Relaxed structures: I4/mcm Ta2Ni(101) on P63mc AlN(10-10)

4 cells of Ta2Ni(101) on 6 of AlN(10-10), with [1-1-1] along [0001]; the film is strained by −0.1% and −4.1% in the plane and +1.9% along its normal. The learned potential PET-MAD placed the film on the substrate, for up to three pairs of terminations. DFT then relaxed up to 6 Å on each side of the interface, with the rest of the substrate held and the rest of the film rigid, and the same atoms of each slab alone.

The strained slab of I4/mcm Ta2Ni(101) alone (28 Ni and 56 Ta atoms), relaxed in r2SCAN+rVV10:
84
Lattice="0 4.9718 0 -18.6094 0 0 0 0 25.6" pbc="T T F"
Ta -4.633 1.113 6.797
Ta -18.59 2.356 6.797
Ta -13.938 3.599 6.797
Ta -9.285 4.842 6.797
Ni -2.079 0.939 6.956
Ni -16.037 2.182 6.956
Ni -11.384 3.425 6.956
Ni -6.732 4.668 6.956
Ta -12.059 0.951 7.393
Ta -7.407 2.194 7.393
Ta -2.754 3.437 7.393
Ta -16.711 4.68 7.393
Ta -14.425 0.915 8.594
Ta -9.772 2.158 8.594
Ta -5.12 3.401 8.594
Ta -0.468 4.644 8.594
Ni -5.817 0.897 8.938
Ni -1.165 2.139 8.938
Ni -15.122 3.382 8.938
Ni -10.47 4.625 8.938
Ta -3.306 0.815 9.248
Ta -17.263 2.058 9.248
Ta -12.611 3.301 9.248
Ta -7.958 4.544 9.248
Ta -12.06 0.894 10.513
Ta -7.408 2.137 10.513
Ta -2.755 3.38 10.513
Ta -16.712 4.623 10.513
Ni -9.557 0.803 10.864
Ni -4.904 2.046 10.864
Ni -0.252 3.289 10.864
Ni -14.209 4.532 10.864
Ta -0.943 0.8 11.199
Ta -14.9 2.043 11.199
Ta -10.248 3.286 11.199
Ta -5.596 4.529 11.199
Ta -3.344 0.74 12.465
Ta -17.301 1.983 12.465
Ta -12.649 3.226 12.465
Ta -7.996 4.469 12.465
Ni -13.332 0.735 12.8
Ni -8.68 1.978 12.8
Ni -4.028 3.221 12.8
Ni -17.985 4.464 12.8
Ta -10.834 0.652 13.156
Ta -6.182 1.895 13.156
Ta -1.53 3.138 13.156
Ta -15.487 4.38 13.156
Ta -0.964 0.743 14.365
Ta -14.921 1.986 14.365
Ta -10.269 3.228 14.365
Ta -5.616 4.471 14.365
Ni -17.075 0.653 14.732
Ni -12.423 1.896 14.732
Ni -7.77 3.139 14.732
Ni -3.118 4.382 14.732
Ta -8.471 0.653 15.053
Ta -3.819 1.896 15.053
Ta -17.776 3.139 15.053
Ta -13.123 4.381 15.053
Ta -10.863 0.6 16.338
Ta -6.21 1.842 16.338
Ta -1.558 3.085 16.338
Ta -15.515 4.328 16.338
Ni -2.236 0.624 16.627
Ni -16.193 1.867 16.627
Ni -11.54 3.11 16.627
Ni -6.888 4.353 16.627
Ta -18.354 0.536 16.988
Ta -13.701 1.779 16.988
Ta -9.049 3.022 16.988
Ta -4.397 4.265 16.988
Ta -8.475 0.639 18.124
Ta -3.823 1.882 18.124
Ta -17.78 3.125 18.124
Ta -13.127 4.368 18.124
Ni -5.989 0.568 18.624
Ni -1.337 1.811 18.624
Ni -15.294 3.054 18.624
Ni -10.642 4.297 18.624
Ta -15.965 0.581 18.752
Ta -11.313 1.824 18.752
Ta -6.66 3.067 18.752
Ta -2.008 4.31 18.752

The interface (84 Al, 84 N, 28 Ni and 56 Ta atoms), relaxed in r2SCAN+rVV10:
252
Lattice="0 4.9718 0 -18.6094 0 0 0 0 44.8" pbc="T T F"
N -15.509 3.088 6.65
N -12.408 3.088 6.65
N -9.306 3.088 6.65
N -6.205 3.088 6.65
N -3.103 3.088 6.65
N -0.002 3.088 6.65
Al -15.511 4.838 6.846
Al -12.409 4.838 6.846
Al -9.308 4.838 6.846
Al -6.206 4.838 6.846
Al -3.104 4.838 6.846
Al -0.003 4.838 6.846
Al -17.059 2.504 7.417
Al -13.958 2.504 7.417
Al -10.856 2.504 7.417
Al -7.755 2.504 7.417
Al -4.653 2.504 7.417
Al -1.552 2.504 7.417
N -17.061 0.605 7.479
N -13.96 0.605 7.479
N -10.858 0.605 7.479
N -7.756 0.605 7.479
N -4.655 0.605 7.479
N -1.553 0.605 7.479
N -17.06 3.065 9.29
N -13.958 3.065 9.29
N -10.857 3.065 9.29
N -7.755 3.065 9.29
N -4.654 3.065 9.29
N -1.552 3.065 9.29
Al -17.06 4.949 9.326
Al -13.958 4.949 9.326
Al -10.857 4.949 9.326
Al -7.755 4.949 9.326
Al -4.654 4.949 9.326
Al -1.552 4.949 9.326
N -15.509 0.586 10.176
N -12.408 0.586 10.176
N -9.306 0.586 10.176
N -6.205 0.586 10.176
N -3.103 0.586 10.176
N -0.002 0.586 10.176
Al -15.509 2.49 10.172
Al -12.407 2.49 10.172
Al -9.306 2.49 10.172
Al -6.204 2.49 10.172
Al -3.103 2.49 10.172
Al -0.001 2.49 10.172
N -15.508 3.066 11.97
N -12.406 3.066 11.97
N -9.305 3.066 11.97
N -6.203 3.066 11.97
N -3.102 3.066 11.97
N 0 3.066 11.97
Al -15.508 4.963 11.97
Al -12.406 4.963 11.97
Al -9.305 4.963 11.97
Al -6.203 4.963 11.97
Al -3.102 4.963 11.97
Al 0 4.963 11.97
N -17.059 0.58 12.866
N -13.957 0.58 12.866
N -10.855 0.58 12.866
N -7.754 0.58 12.866
N -4.652 0.58 12.866
N -1.551 0.58 12.866
Al -17.059 2.478 12.866
Al -13.957 2.478 12.866
Al -10.855 2.478 12.866
Al -7.754 2.478 12.866
Al -4.652 2.478 12.866
Al -1.551 2.478 12.866
N -17.059 3.066 14.656
N -13.957 3.066 14.656
N -10.855 3.066 14.656
N -7.754 3.066 14.656
N -4.652 3.066 14.656
N -1.551 3.066 14.656
Al -17.059 4.963 14.656
Al -13.957 4.963 14.656
Al -10.855 4.963 14.656
Al -7.754 4.963 14.656
Al -4.652 4.963 14.656
Al -1.551 4.963 14.656
N -15.508 0.58 15.552
N -12.406 0.58 15.552
N -9.305 0.58 15.552
N -6.203 0.58 15.552
N -3.102 0.58 15.552
N 0 0.58 15.552
Al -15.508 2.478 15.552
Al -12.406 2.478 15.552
Al -9.305 2.478 15.552
Al -6.203 2.478 15.552
Al -3.102 2.478 15.552
Al 0 2.478 15.552
N -15.508 3.066 17.343
N -12.406 3.066 17.343
N -9.305 3.066 17.343
N -6.203 3.066 17.343
N -3.102 3.066 17.343
N 0 3.066 17.343
Al -15.508 4.963 17.343
Al -12.406 4.963 17.343
Al -9.305 4.963 17.343
Al -6.203 4.963 17.343
Al -3.102 4.963 17.343
Al 0 4.963 17.343
N -17.059 0.58 18.238
N -13.957 0.58 18.238
N -10.855 0.58 18.238
N -7.754 0.58 18.238
N -4.652 0.58 18.238
N -1.551 0.58 18.238
Al -17.059 2.478 18.238
Al -13.957 2.478 18.238
Al -10.855 2.478 18.238
Al -7.754 2.478 18.238
Al -4.652 2.478 18.238
Al -1.551 2.478 18.238
Al -13.937 0.001 20.033
N -17.058 3.043 20.049
N -10.862 3.083 20.038
N -7.749 3.086 20.002
N -4.643 3.061 20.026
Al -17.067 4.939 20.019
Al -7.76 4.97 19.992
Al -4.644 4.952 20.005
Al -10.869 0.015 20.053
N -1.55 3.028 20.055
N -13.966 3.073 20.051
Al -1.554 4.933 20.051
N -6.208 0.601 20.835
N -18.596 0.506 20.943
N -3.124 0.55 20.935
N -15.502 0.593 20.886
N -9.287 0.622 20.881
Al -12.409 2.494 20.946
Al -9.282 2.511 20.904
Al -6.207 2.484 20.894
N -12.422 0.594 20.993
Al -18.606 2.402 20.957
Al -3.112 2.447 20.953
Al -15.517 2.488 20.973
Al -15.505 0.009 22.623
Al -6.222 4.965 22.568
Al -9.221 0.067 22.66
N -12.411 3.107 22.742
N -6.217 3.114 22.655
N -9.235 3.165 22.672
Al -18.55 4.803 22.739
Al -3.201 4.924 22.734
N -18.59 2.913 22.764
N -3.136 3.026 22.769
N -15.521 3.053 22.833
Al -12.416 0.03 22.853
N -1.574 0.477 23.47
N -10.763 0.702 23.5
Al -10.804 2.607 23.55
N -16.998 0.361 23.645
N -4.784 0.605 23.579
N -7.678 0.69 23.576
N -14.053 0.54 23.746
Al -13.901 2.433 23.67
Al -1.567 2.394 23.673
Al -4.701 2.512 23.67
Al -7.733 2.618 23.696
Al -17.146 2.212 23.822
Ta -15.559 4.027 25.104
Ta -6.228 0.768 25.216
Ta -1.532 0.037 25.438
Ta -9.998 0.856 25.436
Ta -14.574 1.327 26.138
Ta -10.43 3.433 26.227
Ta -0.762 2.458 26.427
Ta -5.603 3.305 26.395
Ni -16.894 2.466 26.464
Ni -12.108 1.03 26.605
Ni -7.953 4.612 26.62
Ni -3.093 3.558 26.683
Ta -17.657 0.018 26.79
Ta -3.719 1.093 26.915
Ta -13.114 3.566 26.97
Ta -8.214 2.195 27.146
Ta -6.063 0.986 28.249
Ta -15.431 3.648 28.208
Ta -1.412 4.894 28.287
Ta -10.78 2.191 28.438
Ni -16.099 1.156 28.467
Ni -11.448 4.72 28.532
Ni -2.138 2.373 28.591
Ni -6.791 3.542 28.644
Ta -13.625 1.203 28.881
Ta -4.277 3.637 28.949
Ta -8.982 4.813 28.884
Ta -18.209 2.505 28.954
Ta -13.065 3.605 30.128
Ta -17.677 4.893 30.148
Ta -3.733 1.088 30.177
Ta -8.385 2.271 30.213
Ni -1.244 1.204 30.529
Ni -5.887 2.401 30.53
Ni -15.207 4.937 30.506
Ni -10.555 3.664 30.553
Ta -11.251 1.192 30.871
Ta -15.903 2.434 30.871
Ta -1.946 3.677 30.871
Ta -6.598 4.92 30.871
Ta -13.655 1.229 32.131
Ta -18.308 2.472 32.131
Ta -4.35 3.715 32.131
Ta -9.003 4.958 32.131
Ni -5.034 1.234 32.466
Ni -9.687 2.477 32.466
Ni -14.339 3.72 32.466
Ni -0.382 4.963 32.466
Ta -16.493 0.074 32.822
Ta -2.536 1.317 32.822
Ta -7.189 2.56 32.822
Ta -11.841 3.803 32.822
Ta -11.286 1.224 34.025
Ta -15.938 2.467 34.025
Ta -1.981 3.71 34.025
Ta -6.633 4.953 34.025
Ni -4.119 0.067 34.395
Ni -8.771 1.31 34.395
Ni -13.424 2.553 34.395
Ni -18.076 3.796 34.395
Ta -14.125 0.065 34.719
Ta -0.168 1.308 34.719
Ta -4.821 2.551 34.719
Ta -9.473 3.794 34.719
Ta -16.526 0.044 36.109
Ta -2.57 1.287 36.109
Ta -7.222 2.53 36.109
Ta -11.874 3.773 36.109
Ni -7.911 0.104 36.324
Ni -12.564 1.347 36.324
Ni -17.216 2.59 36.324
Ni -3.259 3.833 36.324
Ta -5.421 0.175 36.58
Ta -10.073 1.418 36.58
Ta -14.726 2.661 36.58
Ta -0.769 3.904 36.58
Ta -14.104 0.072 37.693
Ta -0.146 1.315 37.693
Ta -4.799 2.558 37.693
Ta -9.451 3.801 37.693
Ni -11.516 0.161 38.181
Ni -16.168 1.404 38.181
Ni -2.211 2.647 38.181
Ni -6.863 3.89 38.181

The strained slab of I4/mcm Ta2Ni(101) alone (28 Ni and 56 Ta atoms), relaxed in r2SCAN+rVV10:
84
Lattice="0 4.9718 0 -18.6094 0 0 0 0 25.92" pbc="T T F"
Ta -6.059 0.614 6.57
Ta -10.712 1.857 6.57
Ta -15.364 3.1 6.57
Ta -1.407 4.343 6.57
Ta -14.708 0.526 7.562
Ta -0.751 1.769 7.562
Ta -5.403 3.012 7.562
Ta -10.056 4.255 7.562
Ni -12.268 0.576 7.83
Ni -16.92 1.819 7.83
Ni -2.963 3.062 7.83
Ni -7.615 4.305 7.83
Ta -3.651 0.618 8.02
Ta -8.303 1.861 8.02
Ta -12.956 3.104 8.02
Ta -17.608 4.347 8.02
Ta -6.05 0.649 9.41
Ta -10.702 1.892 9.41
Ta -15.354 3.135 9.41
Ta -1.397 4.378 9.41
Ni -16.059 0.635 9.748
Ni -2.102 1.878 9.748
Ni -6.754 3.121 9.748
Ni -11.407 4.364 9.748
Ta -13.542 0.71 10.129
Ta -18.194 1.953 10.129
Ta -4.237 3.196 10.129
Ta -8.89 4.439 10.129
Ta -3.696 0.64 11.339
Ta -8.348 1.883 11.339
Ta -13.001 3.126 11.339
Ta -17.653 4.369 11.339
Ni -1.21 0.725 11.695
Ni -5.862 1.968 11.695
Ni -10.515 3.21 11.695
Ni -15.167 4.453 11.695
Ta -11.208 0.74 12.035
Ta -15.86 1.983 12.035
Ta -1.903 3.226 12.035
Ta -6.556 4.469 12.035
Ta -13.612 0.777 13.296
Ta -18.265 2.02 13.296
Ta -4.308 3.263 13.296
Ta -8.96 4.506 13.296
Ni -4.991 0.782 13.631
Ni -9.644 2.025 13.631
Ni -14.296 3.268 13.631
Ni -0.339 4.511 13.631
Ta -2.494 0.866 13.987
Ta -7.146 2.108 13.987
Ta -11.798 3.351 13.987
Ta -16.451 4.594 13.987
Ta -11.243 0.772 15.19
Ta -15.895 2.015 15.19
Ta -1.938 3.258 15.19
Ta -6.59 4.501 15.19
Ni -8.729 0.858 15.559
Ni -13.381 2.101 15.559
Ni -18.033 3.344 15.559
Ni -4.076 4.587 15.559
Ta -0.126 0.857 15.884
Ta -4.778 2.099 15.884
Ta -9.43 3.342 15.884
Ta -14.083 4.585 15.884
Ta -2.527 0.835 17.273
Ta -7.179 2.078 17.273
Ta -11.832 3.321 17.273
Ta -16.484 4.564 17.273
Ni -12.521 0.895 17.488
Ni -17.174 2.138 17.488
Ni -3.216 3.381 17.488
Ni -7.869 4.624 17.488
Ta -10.031 0.966 17.745
Ta -14.683 2.209 17.745
Ta -0.726 3.452 17.745
Ta -5.378 4.695 17.745
Ta -0.104 0.863 18.857
Ta -4.756 2.106 18.857
Ta -9.408 3.349 18.857
Ta -14.061 4.592 18.857
Ni -16.125 0.952 19.346
Ni -2.168 2.195 19.346
Ni -6.821 3.438 19.346
Ni -11.473 4.681 19.346

The interface (84 Al, 84 N, 28 Ni and 56 Ta atoms), relaxed in r2SCAN+rVV10:
252
Lattice="0 4.9718 0 -18.6094 0 0 0 0 44.8" pbc="T T F"
N -15.509 3.088 6.644
N -12.408 3.088 6.644
N -9.306 3.088 6.644
N -6.205 3.088 6.644
N -3.103 3.088 6.644
N -0.002 3.088 6.644
Al -15.511 4.838 6.84
Al -12.409 4.838 6.84
Al -9.308 4.838 6.84
Al -6.206 4.838 6.84
Al -3.104 4.838 6.84
Al -0.003 4.838 6.84
Al -17.059 2.504 7.411
Al -13.958 2.504 7.411
Al -10.856 2.504 7.411
Al -7.755 2.504 7.411
Al -4.653 2.504 7.411
Al -1.552 2.504 7.411
N -17.061 0.605 7.474
N -13.96 0.605 7.474
N -10.858 0.605 7.474
N -7.756 0.605 7.474
N -4.655 0.605 7.474
N -1.553 0.605 7.474
N -17.06 3.065 9.284
N -13.958 3.065 9.284
N -10.857 3.065 9.284
N -7.755 3.065 9.284
N -4.654 3.065 9.284
N -1.552 3.065 9.284
Al -17.06 4.949 9.32
Al -13.958 4.949 9.32
Al -10.857 4.949 9.32
Al -7.755 4.949 9.32
Al -4.654 4.949 9.32
Al -1.552 4.949 9.32
N -15.509 0.586 10.17
N -12.408 0.586 10.17
N -9.306 0.586 10.17
N -6.205 0.586 10.17
N -3.103 0.586 10.17
N -0.002 0.586 10.17
Al -15.509 2.49 10.166
Al -12.407 2.49 10.166
Al -9.306 2.49 10.166
Al -6.204 2.49 10.166
Al -3.103 2.49 10.166
Al -0.001 2.49 10.166
N -15.508 3.066 11.965
N -12.406 3.066 11.965
N -9.305 3.066 11.965
N -6.203 3.066 11.965
N -3.102 3.066 11.965
N 0 3.066 11.965
Al -15.508 4.963 11.965
Al -12.406 4.963 11.965
Al -9.305 4.963 11.965
Al -6.203 4.963 11.965
Al -3.102 4.963 11.965
Al 0 4.963 11.965
N -17.059 0.58 12.86
N -13.957 0.58 12.86
N -10.855 0.58 12.86
N -7.754 0.58 12.86
N -4.652 0.58 12.86
N -1.551 0.58 12.86
Al -17.059 2.478 12.86
Al -13.957 2.478 12.86
Al -10.855 2.478 12.86
Al -7.754 2.478 12.86
Al -4.652 2.478 12.86
Al -1.551 2.478 12.86
N -17.059 3.066 14.651
N -13.957 3.066 14.651
N -10.855 3.066 14.651
N -7.754 3.066 14.651
N -4.652 3.066 14.651
N -1.551 3.066 14.651
Al -17.059 4.963 14.651
Al -13.957 4.963 14.651
Al -10.855 4.963 14.651
Al -7.754 4.963 14.651
Al -4.652 4.963 14.651
Al -1.551 4.963 14.651
N -15.508 0.58 15.546
N -12.406 0.58 15.546
N -9.305 0.58 15.546
N -6.203 0.58 15.546
N -3.102 0.58 15.546
N 0 0.58 15.546
Al -15.508 2.478 15.546
Al -12.406 2.478 15.546
Al -9.305 2.478 15.546
Al -6.203 2.478 15.546
Al -3.102 2.478 15.546
Al 0 2.478 15.546
N -15.508 3.066 17.337
N -12.406 3.066 17.337
N -9.305 3.066 17.337
N -6.203 3.066 17.337
N -3.102 3.066 17.337
N 0 3.066 17.337
Al -15.508 4.963 17.337
Al -12.406 4.963 17.337
Al -9.305 4.963 17.337
Al -6.203 4.963 17.337
Al -3.102 4.963 17.337
Al 0 4.963 17.337
N -17.059 0.58 18.232
N -13.957 0.58 18.232
N -10.855 0.58 18.232
N -7.754 0.58 18.232
N -4.652 0.58 18.232
N -1.551 0.58 18.232
Al -17.059 2.478 18.232
Al -13.957 2.478 18.232
Al -10.855 2.478 18.232
Al -7.754 2.478 18.232
Al -4.652 2.478 18.232
Al -1.551 2.478 18.232
Al -17.083 0.003 20
Al -1.534 0.006 20.048
N -17.072 3.089 19.991
N -13.941 3.081 19.993
N -10.887 3.058 20.026
N -7.747 3.055 20.04
N -1.53 3.074 20.039
Al -13.931 4.967 20.002
Al -10.875 4.957 20.037
Al -7.766 4.961 20.043
N -4.661 3.059 20.054
Al -4.646 4.967 20.052
N -15.506 0.618 20.786
Al -15.507 2.491 20.819
N -9.346 0.561 20.922
N -6.204 0.565 20.922
Al -9.315 2.449 20.883
Al -18.575 2.502 20.929
Al -12.438 2.48 20.924
Al -3.097 2.477 20.911
N -18.593 0.604 20.981
N -12.42 0.579 20.992
N -3.067 0.583 20.96
Al -6.216 2.458 20.988
Al -15.517 0.008 22.502
N -15.496 3.135 22.529
N -9.373 3.048 22.64
N -18.5 3.128 22.736
N -12.495 3.081 22.748
N -3.064 3.087 22.701
Al -12.473 0.012 22.829
Al -6.264 0.003 22.751
Al -3.051 0.006 22.791
Al -18.507 0.062 22.822
Al -9.324 4.928 22.755
N -6.231 3.066 22.877
N -7.808 0.587 23.484
N -4.645 0.606 23.47
Al -10.916 2.442 23.466
Al -1.488 2.553 23.505
N -14.092 0.642 23.569
N -16.899 0.66 23.576
Al -4.58 2.445 23.612
Al -16.912 2.557 23.643
Al -14.082 2.569 23.64
Al -7.912 2.385 23.653
N -10.896 0.501 23.795
N -1.473 0.61 23.788
Ta -15.392 0.516 25.181
Ni -5.1 0.379 25.278
Ni -0.912 3.995 25.345
Ni -10.157 1.739 25.432
Ni -15.482 3.068 25.593
Ta -6.209 3.096 25.802
Ta -10.944 4.288 25.763
Ta -1.525 1.399 25.878
Ta -8.66 2.974 26.938
Ta -13.401 4.059 26.942
Ta -17.758 0.312 27.002
Ta -3.988 1.708 27.02
Ni -14.089 1.565 27.114
Ni -9.326 0.445 27.247
Ni -18.526 2.83 27.158
Ni -4.651 4.213 27.319
Ta -6.84 0.606 27.436
Ta -11.575 1.786 27.497
Ta -2.157 4.178 27.531
Ta -16.136 2.993 27.881
Ta -1.62 1.662 28.827
Ta -6.285 2.943 28.835
Ta -10.946 4.165 28.808
Ta -15.53 0.442 28.936
Ni -13.065 0.516 29.173
Ni -17.765 1.708 29.218
Ni -3.778 3.02 29.22
Ni -8.408 4.279 29.187
Ta -9.12 1.776 29.507
Ta -13.752 2.988 29.524
Ta -18.419 4.197 29.509
Ta -4.478 0.524 29.576
Ta -6.877 0.583 30.784
Ta -11.513 1.819 30.777
Ta -16.158 3.059 30.816
Ta -2.201 4.308 30.771
Ni -16.863 0.582 31.135
Ni -2.906 1.825 31.135
Ni -7.559 3.068 31.135
Ni -12.211 4.311 31.135
Ta -14.365 0.665 31.491
Ta -0.408 1.908 31.491
Ta -5.061 3.151 31.491
Ta -9.713 4.394 31.491
Ta -4.506 0.575 32.726
Ta -9.159 1.818 32.726
Ta -13.811 3.061 32.726
Ta -18.463 4.304 32.726
Ni -2.005 0.66 33.067
Ni -6.657 1.903 33.067
Ni -11.31 3.146 33.067
Ni -15.962 4.389 33.067
Ta -11.995 0.666 33.392
Ta -16.647 1.909 33.392
Ta -2.69 3.152 33.392
Ta -7.343 4.395 33.392
Ta -14.385 0.712 34.629
Ta -0.428 1.955 34.629
Ta -5.081 3.198 34.629
Ta -9.733 4.441 34.629
Ni -5.78 0.71 35.001
Ni -10.432 1.953 35.001
Ni -15.085 3.196 35.001
Ni -1.128 4.439 35.001
Ta -3.256 0.819 35.319
Ta -7.908 2.062 35.319
Ta -12.561 3.305 35.319
Ta -17.213 4.548 35.319
Ta -11.962 0.714 36.69
Ta -16.614 1.957 36.69
Ta -2.657 3.2 36.69
Ta -7.309 4.443 36.69
Ni -9.485 0.801 36.916
Ni -14.138 2.043 36.916
Ni -0.181 3.287 36.916
Ni -4.833 4.529 36.916
Ta -0.829 0.868 37.184
Ta -5.481 2.11 37.184
Ta -10.134 3.353 37.184
Ta -14.786 4.596 37.184
Ta -3.263 0.806 38.193
Ta -7.916 2.049 38.193
Ta -12.568 3.292 38.193
Ta -17.22 4.535 38.193

The strained slab of I4/mcm Ta2Ni(101) alone (28 Ni and 56 Ta atoms), relaxed in r2SCAN+rVV10:
84
Lattice="0 4.9718 0 -18.6094 0 0 0 0 25.92" pbc="T T F"
Ni -5.507 0.492 6.536
Ni -10.159 1.735 6.536
Ni -14.811 2.978 6.537
Ni -0.856 4.221 6.537
Ta -15.596 0.426 7.027
Ta -1.639 1.67 7.027
Ta -6.291 2.913 7.026
Ta -10.944 4.155 7.027
Ta -17.992 0.395 8.169
Ta -4.035 1.638 8.17
Ta -8.687 2.881 8.17
Ta -13.339 4.124 8.17
Ni -9.307 0.393 8.387
Ni -13.96 1.636 8.387
Ni -0.003 2.879 8.387
Ni -4.655 4.122 8.387
Ta -6.863 0.51 8.627
Ta -11.515 1.753 8.627
Ta -16.168 2.996 8.627
Ta -2.211 4.239 8.628
Ta -15.584 0.423 9.982
Ta -1.627 1.666 9.982
Ta -6.279 2.909 9.982
Ta -10.931 4.152 9.982
Ni -13.073 0.507 10.358
Ni -17.725 1.75 10.357
Ni -3.768 2.993 10.358
Ni -8.42 4.237 10.358
Ta -4.455 0.475 10.699
Ta -9.108 1.718 10.699
Ta -13.76 2.961 10.699
Ta -18.412 4.204 10.698
Ta -6.848 0.553 11.934
Ta -11.501 1.796 11.934
Ta -16.153 3.039 11.934
Ta -2.196 4.282 11.934
Ni -16.851 0.561 12.281
Ni -2.894 1.804 12.281
Ni -7.546 3.046 12.281
Ni -12.198 4.289 12.281
Ta -14.353 0.644 12.637
Ta -0.396 1.887 12.637
Ta -5.048 3.13 12.637
Ta -9.701 4.373 12.637
Ta -4.494 0.554 13.872
Ta -9.146 1.797 13.872
Ta -13.799 3.04 13.872
Ta -18.451 4.283 13.872
Ni -1.993 0.639 14.212
Ni -6.645 1.882 14.212
Ni -11.297 3.125 14.212
Ni -15.95 4.368 14.212
Ta -11.982 0.645 14.537
Ta -16.635 1.888 14.537
Ta -2.678 3.131 14.537
Ta -7.33 4.374 14.537
Ta -14.373 0.691 15.775
Ta -0.416 1.933 15.775
Ta -5.068 3.176 15.775
Ta -9.721 4.419 15.775
Ni -5.768 0.689 16.147
Ni -10.42 1.932 16.147
Ni -15.072 3.175 16.147
Ni -1.115 4.418 16.147
Ta -3.243 0.798 16.465
Ta -7.896 2.041 16.465
Ta -12.548 3.284 16.465
Ta -17.2 4.527 16.465
Ta -11.949 0.693 17.835
Ta -16.601 1.936 17.835
Ta -2.644 3.179 17.835
Ta -7.297 4.422 17.835
Ni -9.473 0.779 18.062
Ni -14.125 2.022 18.062
Ni -0.168 3.265 18.062
Ni -4.821 4.508 18.062
Ta -0.816 0.846 18.33
Ta -5.469 2.089 18.33
Ta -10.121 3.332 18.33
Ta -14.773 4.575 18.33
Ta -3.251 0.785 19.339
Ta -7.903 2.028 19.339
Ta -12.556 3.271 19.339
Ta -17.208 4.514 19.339
